Relaxed structures: PbTiO3/K0.5Na0.5Ta0.5Sb0.5O3 on Ba0.5Pb0.5TiO3(001)

Each layer is strained to the substrate's lattice, and an alloy is one ordered cell. In a superlattice, the layers' middles were held while the interfaces relaxed.

Bulk K0.5Na0.5Ta0.5Sb0.5O3, strained in its (001) plane, started from a⁻a⁻c⁻ tilts (K0.5Na0.5Ta0.5Sb0.5O3), relaxed in r2SCAN:
{"group": "P2/m", "cell": {"a": 5.606, "b": 5.606, "c": 7.881, "beta": 90.0}, "sites": [["K", "2m", 0.5, 0, 0.75], ["Na", "2n", 0, 0.5, 0.25], ["O", "2m", 0.0002, 0, 0.2502], ["O", "2n", 0.4997, 0.5, 0.2498], ["O", "4o", 0.2471, 0.2526, 0.5002], ["O", "4o", 0.2475, 0.2528, 0.9998], ["Sb", "1c", 0, 0, 0.5], ["Sb", "1e", 0.5, 0.5, 0], ["Ta", "1a", 0, 0, 0], ["Ta", "1h", 0.5, 0.5, 0.5]]}

A superlattice of the two layers (5 K, 6 Na, 72 O, 13 Pb, 5 Sb, 6 Ta and 13 Ti atoms), relaxed in r2SCAN:
120
Lattice="5.606 0 0 0 5.606 0 0 -0.0001 47.0706" pbc="T T T"
O 4.265 1.429 0.016
O 4.261 4.178 0.005
Ta 5.53 0.007 0.063
Ti 2.681 2.814 0.087
K 2.787 0.003 1.971
O 2.805 2.804 1.977
Na 5.464 2.811 2.003
O 0.03 5.6 2.002
O 4.223 1.416 3.934
Ta 2.789 2.803 3.941
O 4.224 4.188 3.936
Sb 5.603 0 3.963
O 1.385 1.414 3.958
O 1.387 4.193 3.961
K 2.804 0 5.916
O 5.601 0.001 5.917
O 2.816 2.802 5.921
Na 5.586 2.802 5.927
Ta 0 0 7.881
O 1.388 1.417 7.88
O 4.219 1.418 7.88
Sb 2.803 2.803 7.881
O 1.387 4.188 7.881
O 4.218 4.189 7.881
O 2.803 2.803 9.849
O 0 0 9.853
K 2.803 0 9.851
Na 0 2.803 9.851
Sb 0 0 11.821
O 1.386 1.415 11.821
O 4.221 1.416 11.821
Ta 2.803 2.803 11.821
O 1.385 4.19 11.821
O 4.22 4.191 11.821
O 0 0 13.789
K 2.803 0 13.791
Na 0 2.803 13.791
O 2.803 2.803 13.793
O 1.383 1.414 15.744
O 1.382 4.185 15.744
O 4.218 1.415 15.769
Sb 2.799 2.8 15.757
O 4.216 4.186 15.769
Ta 0.002 5.604 15.756
K 2.803 0.001 17.721
Na 0.01 2.804 17.691
O 2.756 2.794 17.716
O 0.029 5.597 17.731
O 1.401 1.388 19.74
O 4.205 1.387 19.66
Ta 2.811 2.818 19.696
O 1.39 4.18 19.728
O 4.222 4.176 19.651
Sb 0.002 5.603 19.696
O 5.532 5.552 21.65
O 2.87 2.731 21.651
Pb 2.827 0.172 21.835
Na 0.005 2.964 21.792
Ti 0.01 0.133 23.6
O 1.4 1.342 23.551
O 4.165 1.302 23.641
Ti 2.803 2.963 23.612
O 1.407 4.158 23.57
O 4.216 4.132 23.653
Pb 0.014 3.069 25.537
Pb 2.806 0.264 25.588
O 2.729 2.696 25.569
O 0.066 5.515 25.56
Ti 5.599 0.143 27.528
O 4.185 1.326 27.472
Ti 2.813 2.949 27.528
O 4.222 4.131 27.464
O 1.412 1.326 27.598
O 1.388 4.13 27.59
Pb 2.795 0.186 29.492
O 2.913 2.73 29.483
Pb 0.012 2.989 29.482
O 5.494 5.529 29.482
O 1.399 1.404 31.339
O 1.404 4.207 31.339
Ti 0 0 31.44
Ti 2.803 2.803 31.44
O 4.202 1.399 31.542
O 4.207 4.202 31.542
O 0.137 0 33.394
O 2.666 2.803 33.394
Pb 5.596 2.802 33.394
Pb 2.814 5.605 33.394
O 4.202 1.399 35.247
O 4.207 4.202 35.247
Ti 0 0 35.348
Ti 2.803 2.803 35.348
O 1.399 1.404 35.449
O 1.404 4.207 35.449
Pb 2.793 0.001 37.302
O 5.469 0 37.302
Pb 0.011 2.804 37.302
O 2.94 2.803 37.302
Ti 5.483 0.007 39.244
O 1.478 1.381 39.186
O 1.467 4.206 39.179
O 4.279 1.409 39.307
Ti 2.697 2.812 39.252
O 4.274 4.193 39.313
Pb 2.573 0.043 41.207
O 2.874 2.786 41.207
Pb 5.343 2.827 41.206
O 0.148 5.597 41.212
Ti 5.478 0.006 43.135
O 4.29 1.404 43.143
O 4.289 4.186 43.143
O 1.495 1.365 43.184
Ti 2.657 2.819 43.195
O 1.483 4.222 43.187
Pb 2.594 0.047 45.088
O 2.925 2.781 45.114
Pb 5.35 2.823 45.13
O 0.082 5.6 45.123
O 1.459 1.388 47.046
O 1.448 4.2 47.054
